Relaxed surfaces of NF3 (I-43d)

Miller indices refer to the conventional cell with roughly a = 9.7 Å. A slab's termination, or an adsorbate's site, needn't be the most stable one. Unless it was free, the lattice is the bulk crystal's, which may come from another functional.

A (110) slab (48 F and 16 N atoms), relaxed in r2SCAN+rVV10 with the first 26 atoms held:
64
Lattice="8.3729 0 0 -2.791 7.894 0 0 0 26.0207" pbc="T T F"
F 3.843 7.34 10.914
F 5.64 6.181 10.979
N 4.271 6.04 11.095
F 2.849 1.564 11.237
N 1.48 1.735 11.301
N 0.084 5.682 11.301
F 1.453 5.511 11.366
N 5.666 2.093 11.508
F 7.035 2.234 11.624
F 5.238 3.393 11.688
F -0.344 4.875 12.337
F 1.157 0.966 12.402
F 5.343 1.525 12.724
F 2.447 3.572 13.296
F 0.525 7.333 13.619
F 4.711 7.222 13.683
F 4.244 4.096 14.332
F 2.552 5.404 14.397
N 2.875 4.066 14.513
N 3.933 0 14.719
N 8.12 0 14.719
F 7.502 1.233 14.655
F 3.316 1.233 14.784
N -1.311 4.066 14.926
F -1.634 5.404 15.042
F 0.058 4.096 15.106
F 5.155 7.664 6.454
F 2.229 3.39 6.726
F 4.954 3.871 7.167
F 1.46 0.198 7.368
F -0.153 1.597 7.535
F 0.758 4.722 7.526
N 0.104 0.243 7.636
N 6.254 3.953 7.626
N 2.067 4.325 7.727
F 6.356 5.296 7.933
N 4.317 0.201 8.103
F 5.678 0.373 8.283
F 3.832 1.433 8.483
F 1.947 3.52 8.844
F 6.142 3.388 8.88
F 1.2 7.317 9.199
F 3.947 5.472 9.877
F -0.24 4.913 10.205
F 1.053 0.931 10.263
F 0.527 7.224 15.758
F 4.712 7.332 15.816
F 6.635 3.572 16.144
F 0.917 1.597 16.822
F 3.938 4.946 17.14
F 5.461 1.035 17.177
F 2.865 2.117 17.538
F 1.25 3.504 17.737
N 1.542 2.164 17.917
F 5.665 5.784 18.088
N 6.179 1.417 18.293
N 4.433 5.241 18.395
N 0.194 6.1 18.385
F 6.99 0.315 18.495
F 1.557 6.308 18.486
F -0.3 7.363 18.653
F 4.789 3.987 18.854
F 5.244 1.258 19.294
F -0.075 5.442 19.566

A (110) slab (48 F and 16 N atoms), relaxed in r2SCAN+rVV10 with the first 22 atoms held:
64
Lattice="8.3729 0 0 -2.791 7.894 0 0 0 26.7215" pbc="T T F"
F 5.238 0.928 10.979
F 3.948 4.913 11.043
F -0.239 5.472 11.366
F 5.238 7.519 11.938
F 1.92 3.275 12.325
F 6.107 3.386 12.26
F 1.453 0.149 12.974
F -0.239 1.457 13.038
N 0.084 0.119 13.154
F 1.92 5.18 13.296
N 2.538 3.947 13.361
N 6.724 3.947 13.361
F 6.107 5.18 13.425
N 4.271 0.119 13.567
F 5.64 0.149 13.748
F 3.948 1.457 13.683
F 6.107 3.275 14.397
F 1.92 3.386 14.461
F 1.052 7.519 14.784
F 3.948 5.472 15.356
F 1.052 0.928 15.743
F -0.239 4.913 15.679
F 5.786 4.923 6.396
N 6.38 3.682 6.546
N 5.404 7.792 6.806
F 4.159 7.202 6.865
F 7.884 1.228 7.032
F 5.338 2.939 7.059
F -1.212 3.881 7.666
F 2.203 2.147 7.936
F -2.428 7.425 8.022
F 5.335 0.73 8.853
F 3.803 4.846 8.907
N 1.676 2.063 9.212
F 1.135 3.325 9.373
F 5.69 5.218 9.842
F 6.998 1.548 9.923
N 5.622 1.637 9.854
N 4.363 5.598 9.919
F 2.815 2.147 9.985
N 0.113 5.943 10.117
F -0.377 7.234 10.159
F 1.468 6.155 10.275
F 5.654 6.155 16.447
N 4.299 5.943 16.605
F 3.81 7.234 16.562
F 7.001 2.147 16.737
F 2.812 1.548 16.798
N 0.176 5.598 16.803
N 1.436 1.637 16.867
F 1.504 5.218 16.879
F 5.321 3.325 17.348
N 5.862 2.063 17.51
F -0.383 4.846 17.815
F 1.149 0.73 17.869
F 1.758 7.425 18.7
F 6.389 2.147 18.785
F 2.975 3.881 19.055
F 3.697 1.228 19.69
F 1.151 2.939 19.662
F -0.028 7.202 19.857
N 1.218 7.792 19.915
N 2.193 3.682 20.176
F 1.6 4.923 20.326

A (100) slab (72 F and 24 N atoms), relaxed in r2SCAN+rVV10 with the first 40 atoms held:
96
Lattice="9.6682 0 0 0 9.6682 0 0 0 27.1086" pbc="T T F"
F 0.504 1.052 10.89
F 9.164 3.782 10.89
F 0.961 5.338 10.98
F 8.707 9.164 10.98
F 7.755 6.29 11.294
F 1.913 8.212 11.294
F 3.469 6.747 11.385
F 6.199 7.755 11.385
F 3.378 1.365 11.841
F 6.29 3.469 11.841
N 7.105 7.105 12.2
N 2.563 7.397 12.2
N 2.563 2.271 12.492
N 7.105 2.563 12.492
F 6.29 6.199 12.85
F 3.378 8.303 12.85
F 6.199 1.913 13.307
F 3.469 2.921 13.307
F 1.913 1.456 13.398
F 7.755 3.378 13.398
F 8.707 0.504 13.711
F 0.961 4.33 13.711
F 9.164 5.886 13.802
F 0.504 8.616 13.802
F 3.782 5.795 14.258
F 5.886 8.707 14.258
N 0.146 4.98 14.617
N 9.522 9.522 14.617
N 4.688 4.98 14.909
N 4.98 9.522 14.909
F 1.052 5.795 15.267
F 8.616 8.707 15.267
F 5.338 5.886 15.724
F 4.33 8.616 15.724
F 5.795 0.504 15.815
F 3.873 4.33 15.815
F 2.921 1.456 16.128
F 6.747 3.378 16.128
F 8.303 1.913 16.219
F 1.365 2.921 16.219
F 2.767 1.01 6.165
F 6.901 3.824 6.165
F 7.882 6.685 6.597
F 1.786 7.817 6.597
F 7.55 1.989 7.049
F 2.118 2.845 7.049
F 1.043 5.897 7.183
F 8.625 8.606 7.183
N 2.778 1.677 7.372
N 6.89 3.157 7.372
N 2.097 6.757 7.42
N 7.571 7.745 7.42
F 5.311 5.72 7.737
F 4.357 8.782 7.737
F 1.804 0.991 8.077
F 7.864 3.843 8.077
F 7.9 7.241 8.666
F 1.768 7.262 8.666
F 5.888 0.219 8.755
F 3.78 4.615 8.755
N 4.598 5.715 8.925
N 5.07 8.788 8.925
F 8.617 0.966 9.427
F 1.051 3.868 9.427
F 5.537 5.229 9.809
F 4.131 9.273 9.809
N 9.521 0.149 10.073
N 0.147 4.686 10.073
N 2.268 2.27 17.035
N 7.4 2.564 17.035
F 2.812 6.548 17.3
F 6.856 7.954 17.3
F 1.451 1.366 17.682
F 8.217 3.468 17.682
N 6.37 7.015 18.184
N 3.298 7.487 18.184
F 4.845 0.649 18.443
F 4.824 4.185 18.443
F 7.47 6.198 18.354
F 2.198 8.305 18.354
F 8.242 0.613 19.031
F 1.426 4.222 19.031
F 3.303 6.774 19.371
F 6.365 7.728 19.371
N 4.34 0.32 19.688
N 5.328 4.514 19.688
N 0.74 5.195 19.737
N 8.928 9.307 19.737
F 3.48 1.374 19.925
F 6.188 3.46 19.925
F 0.428 0.299 20.06
F 9.24 4.535 20.06
F 5.4 0.631 20.511
F 4.268 4.203 20.511
F 1.407 5.184 20.944
F 8.261 9.318 20.944

A (321) slab (96 F and 32 N atoms), relaxed in r2SCAN+rVV10 with the first 55 atoms held:
128
Lattice="8.3729 0 0 -2.791 20.8856 0 0 0 25.4327" pbc="T T F"
F 6.634 0.165 10.555
F -1.338 11.949 10.777
N 5.666 11.98 10.958
F 1.157 13.417 11.02
F 2.447 2.96 11.093
F 3.316 15.368 11.099
F -0.871 15.494 11.123
F 5.238 4.573 11.221
F 0.058 1.084 11.265
N 7.062 1.266 11.27
N 2.875 1.672 11.348
N 1.48 12.115 11.348
F 1.157 17.758 11.286
F 4.244 1.844 11.412
F 2.849 12.202 11.509
F 6.107 7.315 11.628
F 1.92 7.231 11.725
F 1.052 19.863 11.653
F 5.343 17.335 11.774
F 1.92 9.349 12.019
F 6.107 9.392 12.141
F 2.849 18.788 12.094
N 1.48 18.693 12.25
N 2.538 8.205 12.484
N 6.724 8.205 12.484
F 6.739 0.9 12.562
F -0.344 3.656 12.554
N 5.666 18.422 12.562
F 2.552 1.533 12.684
F 1.052 12.046 12.659
F -1.338 18.282 12.679
F -0.239 5.746 12.994
F -1.739 13.592 13.139
F 1.453 4.49 13.361
N 0.084 4.521 13.542
F 3.948 5.958 13.604
F 6.107 7.909 13.683
F 1.92 8.035 13.707
F 2.447 16.386 13.677
F 0.058 14.51 13.849
F 5.238 17.999 13.805
N 4.271 4.656 13.932
F 3.948 10.299 13.87
N -1.311 14.693 13.854
N 2.875 15.099 13.932
F 4.244 15.27 13.996
F 5.64 4.743 14.093
F 3.843 12.404 14.237
F -2.266 20.741 14.212
F 1.92 20.657 14.309
F -0.239 9.876 14.358
F 4.711 1.89 14.603
F 0.525 1.932 14.725
F 5.64 11.329 14.678
N 4.271 11.234 14.834
F 8.077 1.409 6.38
F 3.326 1.016 6.633
F 3.029 20.399 6.82
F 7.385 3.363 6.908
N 4.006 1.973 7.359
N -0.262 2.309 7.424
F 2.473 18.434 7.451
F 2.982 2.827 7.717
F 3.873 7.62 7.887
N 2.977 19.614 7.956
F 4.312 19.297 8.132
F 7.198 1.751 8.304
F -0.297 10.523 8.405
F 4.24 1.31 8.55
F 1.35 0.21 8.682
F 5.742 8.249 8.72
N 4.41 8.621 8.667
N 0.217 9.299 8.778
N -1.281 19.727 8.803
F 1.049 4.382 8.852
F 0.093 19.61 8.853
F 1.556 9.603 8.956
F 3.205 14.768 9.048
F 1.004 6.511 9.059
F -0.787 14.671 9.148
F 5.289 3.914 9.187
F -1.07 16.774 9.418
F 3.455 16.833 9.545
F 2.772 5.421 9.575
N 1.402 5.376 9.741
F 3.973 8.261 9.926
F 5.234 11.152 9.938
N 3.938 15.587 9.884
N -0.298 15.726 9.886
N 5.573 5.023 9.96
F 6.952 4.978 10.007
F -0.219 9.199 10.084
F -1.626 19.528 10.125
F 5.35 13.225 10.456
N 5.351 0.746 15.047
N 1.096 0.736 15.111
N 0.054 10.988 15.127
F -1.634 14.327 15.145
F 3.842 4.588 15.245
F -0.072 16.977 15.186
F 1.413 10.831 15.335
F 2.553 14.959 15.268
F -0.477 19.04 15.58
F 1.594 6.149 15.85
F 4.094 8.202 15.779
F 1.478 18.245 15.938
N 0.145 17.945 16.146
F 0.391 0.454 16.264
F 4.781 0.57 16.29
N 4.963 7.258 16.288
F 6.569 2.962 16.353
F -0.459 10.624 16.353
N 4.27 17.417 16.363
N 0.612 6.903 16.466
F 1.179 8.16 16.457
F 5.57 16.956 16.471
F 4.443 18.778 16.534
F 0.065 3.845 16.895
F 5.937 8.057 16.859
F 2.644 2.495 17.027
F 6.642 5.006 16.977
N 7.127 3.761 17.328
F 4.274 6.818 17.401
F 3.742 17.046 17.58
N 2.848 3.666 17.732
F 0.771 6.539 17.789
F 4.184 3.554 18.073
F 2.232 3.381 18.932

A (211) slab (72 F and 24 N atoms), relaxed in r2SCAN+rVV10 with the first 38 atoms held:
96
Lattice="8.3729 0 0 0 13.6728 0 0 0 24.8796" pbc="T T F"
F 0.525 2.382 10.407
F 4.711 4.454 10.407
F 4.711 2.318 10.518
F 0.525 4.519 10.518
F 3.843 7.223 10.526
F 8.029 13.286 10.526
F 1.052 8.832 10.705
F 5.238 11.678 10.705
N 1.142 3.418 11.079
N 5.329 3.418 11.079
F 2.849 9.868 11.229
N 1.48 10.048 11.199
N 5.666 10.461 11.199
F 7.035 10.642 11.229
F 2.552 1.1 12.045
F 6.739 5.736 12.045
F 6.634 7.872 12.008
F 2.447 12.637 12.008
F 0.525 3.354 12.313
F 4.711 3.483 12.313
F 1.157 9.932 12.536
F 5.343 10.577 12.536
F 6.739 1.423 12.604
F 2.552 5.413 12.604
F 0.058 6.901 12.643
F 4.244 13.609 12.643
N 2.875 0 12.814
N 7.062 6.836 12.814
N 7.062 0.207 13.172
N 2.875 6.63 13.172
F 0.058 0.323 13.314
F 4.244 6.514 13.314
F 3.316 9.219 14.354
F 7.502 11.291 14.354
F 6.634 0.387 14.473
F 2.447 6.449 14.473
F 7.502 9.154 14.465
F 3.316 11.355 14.465
F 1.778 9.773 6.249
F 5.965 10.736 6.249
F 7.6 2.381 7.031
F 3.414 4.455 7.031
F 4.545 9.405 7.139
N 5.905 9.622 7.062
N 1.719 10.887 7.062
F 0.358 11.104 7.139
N 6.515 3.184 7.333
N 2.329 3.652 7.333
F 3.037 0.43 7.444
F 7.224 6.406 7.444
F 5.547 2.241 7.625
F 1.361 4.595 7.625
F 0.097 8.105 7.822
F 4.283 12.404 7.822
F 6.171 10.169 8.303
F 1.985 10.34 8.303
N 7.435 7.392 8.391
N 3.248 13.118 8.391
F 0.458 0.205 8.629
F 2.665 3.2 8.592
F 6.851 3.637 8.592
F 4.644 6.631 8.629
F 2.758 7.632 8.724
F 6.944 12.878 8.724
N 7.644 0.216 9.341
N 3.457 6.62 9.341
F 3.904 0.147 9.381
F 8.09 6.689 9.381
F 3.797 1.994 14.68
F 7.983 4.842 14.68
N 3.914 10.255 15.048
N 8.1 10.255 15.048
F 5.601 3.036 15.166
N 4.229 3.199 15.198
N 0.042 3.637 15.198
F 1.415 3.801 15.166
F 5.098 7.774 15.984
F 0.911 12.735 15.984
F 1.32 1.158 16.109
F 5.506 5.679 16.109
F 3.258 10.194 16.26
F 7.444 10.316 16.26
F 3.96 3.036 16.542
F 8.147 3.8 16.542
F 7.054 7.096 16.527
F 2.867 13.413 16.527
N 5.721 6.853 16.802
N 1.535 13.656 16.802
F 1.708 7.736 17.019
F 5.894 12.773 17.019
N 5.673 0.462 17.095
N 1.486 6.374 17.095
F 6.956 0.944 17.281
F 2.77 5.893 17.281
F 5.143 0.59 18.361
F 0.957 6.246 18.361

A (332) slab (120 F and 40 N atoms), relaxed in r2SCAN+rVV10 with the first 64 atoms held:
160
Lattice="13.6728 0 0 0 16.0328 0 0 0 24.1862" pbc="T T F"
N 0.207 5.962 10.2
N 13.466 13.979 10.2
F 10.577 4.153 10.492
F 3.095 12.17 10.492
F 9.868 1.338 10.583
F 3.483 3.493 10.609
F 3.805 9.355 10.583
F 10.19 11.51 10.609
F 11.291 6.927 11.012
F 4.841 7.533 11.011
F 2.382 14.944 11.012
F 8.832 15.549 11.011
F 13.609 3.249 11.127
F 9.154 6.982 11.109
F 0.064 11.266 11.127
F 4.519 14.999 11.109
N 10.048 0.132 11.23
N 3.625 8.149 11.23
N 10.255 7.796 11.293
N 3.418 15.813 11.293
F 1.1 1.482 11.439
F 12.573 9.499 11.439
F 12.637 1.373 11.458
F 0.387 6.23 11.542
F 1.036 9.389 11.458
F 13.286 14.246 11.542
F 6.514 3.579 11.71
F 7.159 11.596 11.71
F 5.413 1.758 11.926
N 0 2.142 11.95
F 8.259 9.774 11.926
N 0 10.159 11.95
N 6.63 2.318 12.261
N 7.043 10.335 12.261
F 9.932 0.51 12.554
F 3.031 5.711 12.644
F 3.741 8.526 12.554
F 10.642 13.727 12.644
F 10.319 7.866 12.67
F 3.354 15.882 12.67
F 9.219 3.284 13.073
F 1.995 3.889 13.073
F 4.454 11.3 13.073
F 11.678 11.905 13.073
F 11.355 3.339 13.17
F 6.772 7.622 13.188
F 2.318 11.355 13.17
F 6.901 15.638 13.188
N 3.212 4.505 13.292
N 10.461 12.521 13.292
N 10.255 4.152 13.354
N 3.418 12.169 13.354
F 5.8 5.745 13.52
F 7.937 5.855 13.5
F 7.872 13.762 13.52
F 5.736 13.871 13.5
F 6.449 2.586 13.604
F 7.223 10.603 13.604
F 13.35 7.952 13.771
F 0.323 15.968 13.771
F 12.25 6.13 13.987
N 6.836 6.515 14.011
F 1.423 14.147 13.987
N 6.836 14.531 14.011
F 3.441 0.88 6.715
F 10.232 8.897 6.715
F 1.201 7.189 6.914
F 12.472 15.206 6.914
F 12.113 2.454 7.023
F 1.56 10.471 7.023
N 2.551 7.432 7.07
N 11.122 15.448 7.07
F 3.035 6.162 7.314
N 10.434 7.658 7.285
F 10.638 14.178 7.314
N 3.239 15.674 7.285
F 6.513 1.401 7.38
F 7.16 9.417 7.38
F 8.445 0.741 8.019
F 13.507 3.765 7.982
F 11.612 7.852 7.973
F 5.228 8.758 8.019
F 0.165 11.781 7.982
F 2.061 15.869 7.973
N 7.108 0.612 8.342
N 12.668 2.705 8.265
F 9.505 7.669 8.316
F 2.591 7.991 8.334
N 6.565 8.628 8.342
N 1.005 10.722 8.265
F 4.168 15.686 8.316
F 11.081 16.008 8.334
F 13.565 1.663 8.382
F 5.558 5.758 8.437
F 0.108 9.68 8.382
F 8.115 13.774 8.437
F 10.942 5.087 8.601
F 2.731 13.104 8.601
F 9.704 3.345 8.713
F 3.969 11.361 8.713
F 6.937 4.171 8.83
N 6.884 5.548 8.773
F 6.736 12.187 8.83
N 6.789 13.565 8.773
F 4.494 2.632 8.934
F 9.178 10.649 8.934
F 2.358 2.675 8.984
F 11.315 10.691 8.984
N 3.448 3.483 9.227
N 10.225 11.5 9.227
N 9.91 4.548 9.352
N 3.763 12.565 9.352
F 7.013 1.412 9.462
F 6.66 9.429 9.462
F 0.146 7.23 9.669
F 13.526 15.247 9.669
F 1.478 5.563 9.825
F 12.194 13.58 9.825
F 6.885 5.884 10.112
F 6.788 13.9 10.112
N 13.481 6.68 14.294
N 0.192 14.696 14.294
F 3.812 1.97 14.622
F 3.092 4.883 14.616
F 9.861 9.986 14.622
F 10.581 12.899 14.616
F 10.192 4.221 14.731
F 3.481 12.238 14.731
F 13.475 3.897 15.188
N 4.192 7.765 15.235
F 0.197 11.914 15.188
N 9.481 15.781 15.235
F 4.895 0.245 15.279
F 9.112 1.079 15.318
F 2.814 7.855 15.27
F 8.778 8.261 15.279
F 4.56 9.096 15.318
F 10.859 15.872 15.27
N 3.669 0.865 15.437
N 10.003 8.881 15.437
F 1.087 2.209 15.471
F 12.586 10.226 15.471
F 12.637 1.978 15.623
F 13.35 6.923 15.645
F 1.036 9.994 15.623
F 0.323 14.939 15.645
F 7.614 3.85 15.942
F 6.059 11.866 15.942
N 13.651 2.817 16.031
N 0.021 10.833 16.031
F 5.497 4.157 16.051
F 8.175 12.173 16.051
N 6.457 3.207 16.343
N 7.216 11.223 16.343
F 4.475 7.314 16.507
F 9.198 15.33 16.507
F 3.803 1.427 16.691
F 9.869 9.443 16.691
F 6.543 3.309 17.716
F 7.13 11.326 17.716

A (310) slab (96 F and 32 N atoms), relaxed in r2SCAN+rVV10 with the first 52 atoms held:
128
Lattice="9.6682 0 0 -4.8341 15.2867 0 0 0 25.9352" pbc="T T F"
N -0.146 7.459 10.767
N 7.397 0.092 10.859
N 4.98 7.736 10.859
F 4.33 11.65 10.902
F 1.913 3.892 10.959
F -1.052 12.055 11.132
F 6.199 3.834 11.421
F 3.378 5.397 11.365
F 0.504 6.399 11.369
F 5.886 6.861 11.427
F 1.365 0.752 11.457
F -3.782 13.012 11.451
F 0.504 13.473 11.509
F 3.378 14.476 11.513
F -1.052 7.818 11.746
F 6.747 0.694 11.919
N 2.563 4.494 12.018
F 4.33 8.222 11.976
N 4.98 12.137 12.018
N -0.146 12.414 12.111
N 7.105 4.401 12.296
F 5.795 11.072 12.349
F 3.469 3.515 12.378
F 1.456 9.026 12.575
F 7.755 3.284 12.782
F 3.873 0.69 12.921
F -0.961 13.068 13.014
F 2.921 10.474 13.153
F 6.29 4.732 13.36
F 0.961 2.686 13.586
N 2.271 9.357 13.64
F -1.365 10.243 13.557
N 4.688 1.344 13.824
N 0.146 1.621 13.917
N -2.271 9.264 13.917
F -0.504 5.536 13.959
F 1.913 13.064 14.017
F 3.782 5.94 14.19
F 5.338 0.285 14.426
F 3.378 14.569 14.422
F 1.052 0.746 14.484
F 1.052 6.897 14.509
F 1.365 9.924 14.514
F -3.469 13.006 14.478
F 5.338 7.359 14.567
F -1.456 8.361 14.57
F 3.782 1.703 14.803
F -0.504 2.108 15.033
F -2.921 9.866 14.976
N 0.146 6.022 15.076
N 2.563 13.666 15.076
N 4.688 6.299 15.168
F 6.357 6.005 6.412
F -1.718 7.306 7.004
F 3.589 12.596 7.041
N 7.161 6.288 7.498
F 3.406 7.437 7.493
F 1.325 14.808 7.52
N 4.383 13.58 7.597
F 4.358 2.53 7.823
N 2.635 6.335 7.799
F 5.562 12.895 7.815
N 0.329 13.885 7.775
F -3.102 10.07 7.947
F 8.738 2.708 8.029
F -1.596 11.562 8.243
F 0.505 4.267 8.333
F 3.58 5.471 8.319
F 6.288 6.983 8.314
F 1.494 9.932 8.258
F 5.914 3.861 8.448
F 0.973 13.011 8.627
F -0.478 14.581 8.653
F 1.988 6.756 8.944
F 3.87 13.662 8.876
N 4.985 2.98 8.967
N -0.089 3.21 9
N -2.355 10.646 8.951
F -1.424 9.658 9.208
F 5.783 1.899 9.289
N 2.264 10.487 9.258
F 1.435 0.01 9.451
F -0.978 3.87 9.826
F 2.898 9.373 9.773
F -0.96 6.804 9.865
F 2.983 1.3 10.169
F 1.317 10.739 10.233
F 8.303 1.07 10.5
F 5.795 8.8 10.53
N 2.248 0.196 10.552
F 0.961 4.958 15.405
F 3.469 12.688 15.435
N -2.588 13.56 15.387
F 6.144 3.025 15.703
F -1.853 12.455 15.769
F 3.874 6.954 16.071
F 3.859 9.89 16.109
F 7.728 4.386 16.162
F -3.404 13.743 16.487
F 0.951 11.855 16.647
N 7.09 3.275 16.679
F 3.393 4.087 16.738
N 4.749 10.553 16.932
N 2.459 3.097 16.981
F 6.819 7.004 16.991
N 0.153 10.774 16.97
F 8.706 0.105 17.062
F 5.8 0.751 17.31
F -0.48 14.462 17.275
F 1.082 9.892 17.486
F 1.446 6.763 17.618
F -1.255 8.286 17.619
F 5.344 9.498 17.601
F 3.213 2.178 17.691
F 6.32 3.835 17.676
F 3.909 11.058 17.902
F 1.704 3.667 17.982
N -2.202 7.424 18.138
F -0.472 11.223 18.115
F 0.722 0.821 18.17
N 0.324 15.157 18.157
N 9.189 0.163 18.354
F -1.435 6.32 18.445
N 2.318 7.454 18.439
F 1.323 14.236 18.408
F 8.406 1.162 18.899
F 3.102 6.433 18.935
F 1.51 7.737 19.522

A (411) slab (120 F and 40 N atoms), relaxed in r2SCAN+rVV10 with the first 64 atoms held:
160
Lattice="13.6728 0 0 -6.8364 14.5022 0 0 0 25.3955" pbc="T T F"
F 10.319 1.174 10.573
N 6.836 3.077 10.556
N 3.418 10.717 10.693
F 6.772 1.713 10.763
F -5.8 13.743 10.802
N -0.207 3.174 10.9
F 7.223 7.968 10.895
N -3.625 10.425 10.9
F 5.736 13.652 10.867
F 3.741 0.626 10.96
F 4.454 7.1 11.018
F 2.318 7.131 11.125
F -3.805 9.116 11.301
F -0.323 1.895 11.408
F -1.995 6.674 11.448
F 1.423 13.804 11.405
F 3.354 11.647 11.712
N 6.836 13.55 11.695
N 3.418 6.689 11.833
F -1.036 9.714 11.942
F 6.901 12.187 11.903
F -0.387 3.94 12.035
N 10.461 6.397 12.039
F 1.1 9.623 12.006
N 0.207 13.648 12.039
F -3.741 11.1 12.099
F 2.382 3.072 12.157
F 4.519 3.102 12.264
F 10.642 5.088 12.441
F 5.413 9.776 12.544
F 0.323 12.369 12.548
F 8.832 2.646 12.587
N 0 9.522 12.834
F 3.483 7.619 12.851
N 3.418 2.66 12.972
F -0.064 8.158 13.042
F 5.736 5.595 13.146
F 7.872 5.686 13.081
N 10.048 2.368 13.179
F -3.095 7.072 13.239
N 6.63 9.619 13.179
F 0.387 14.414 13.174
F -2.382 13.546 13.296
F -4.519 13.576 13.404
F 9.868 1.059 13.58
F 1.423 5.747 13.683
F 6.514 8.341 13.687
F 4.841 13.12 13.726
F 3.354 3.591 13.991
N 6.836 5.494 13.974
N -3.418 13.134 14.112
F 12.637 1.658 14.221
F 6.901 4.13 14.182
F 1.1 1.567 14.285
N 0.207 5.591 14.318
F 6.449 10.385 14.314
N 3.625 12.842 14.318
F 9.932 3.043 14.378
F -4.454 9.517 14.436
F -2.318 9.548 14.543
F 3.805 11.533 14.719
F 5.413 1.719 14.823
F 0.323 4.312 14.827
F 1.995 9.091 14.866
F -2.39 8.707 6.422
F 9.154 8.519 6.522
F 5.002 8.145 6.791
F 1.659 0.855 7.058
N -3.387 8.252 7.262
F 5.859 11.313 7.333
N 0.348 0.837 7.492
F 9.251 4.793 7.54
N 3.823 7.892 7.458
F 7.996 11.288 7.451
F 11.377 4.566 7.625
F 7.024 14.011 7.836
F 1.977 4.123 7.967
F 4.086 6.659 8.028
F -1.526 11.606 8.026
F -3.428 9.259 8.209
N 6.88 11.147 8.248
N 10.241 4.285 8.357
F 6.852 9.78 8.448
F 1.043 7.298 8.483
N 3.165 3.949 8.648
F -1.091 7.209 8.639
F 3.935 8.731 8.551
N -0.309 11.306 8.6
F 11.244 0.837 8.671
F 0.459 1.431 8.734
F 9.13 0.594 8.888
F -0.469 9.968 8.909
F 4.797 0.191 9.148
F 3.021 2.665 9.134
F 8.294 7.338 9.155
F 10.303 5.246 9.348
N 0.042 7.118 9.421
N 10.31 0.274 9.523
F 5.861 3.256 9.593
F 0.115 5.758 9.645
N 7.049 7.232 9.74
F 7.989 3.189 9.805
F 2.945 4.699 9.787
F 2.438 11.179 9.834
F -0.436 11.893 9.845
N -3.236 14.425 9.778
F 4.567 11.106 10.036
F 7.083 5.939 10.227
F -3.036 13.127 10.207
F -1.422 3.331 10.265
F -4.841 10.702 10.309
N -0.001 1.412 15.103
F -3.359 14.064 15.13
F 13.61 0.039 15.225
N -3.424 9.164 15.282
N 3.241 8.811 15.403
F 0.996 11.557 15.414
F 0.387 6.354 15.455
F 3.74 13.513 15.523
F 9.148 5.73 15.635
N 6.438 1.408 15.699
F -2.397 5.514 15.651
F -1.027 12.194 15.709
F 3.084 7.493 15.783
N 0.27 12.67 15.795
F 4.821 5.078 16.092
F -3.482 10.168 16.228
F 6.558 2.571 16.424
N 10.156 5.124 16.36
F 5.77 7.874 16.525
F 5.785 0.588 16.605
F 11.126 1.62 16.605
N 3.569 4.734 16.565
F 3.172 9.462 16.616
F 7.722 11.885 16.62
N 6.352 12.064 16.59
F 7.853 8.333 16.691
F 9.072 1.1 16.904
F 3.757 3.409 16.908
N -0.334 8.839 16.872
F -1.435 8.044 17.139
F 5.903 10.869 17.123
F 0.477 12.681 17.158
F 1.657 0.266 17.495
F 10.23 5.94 17.469
N 6.782 7.924 17.463
N 10.264 1.2 17.598
F 1.075 3.365 17.582
F -0.968 4.004 17.574
F 7.061 6.585 17.64
F 0.655 8.186 17.579
F 6.157 12.929 17.647
N 2.958 0.655 17.748
F -0.578 9.931 17.679
F 3.563 5.344 17.803
F -3.293 13.958 18.101
F 10.073 2.366 18.311
N -0.004 3.513 18.434
F -0.412 2.204 18.593
F 2.831 1.275 18.975
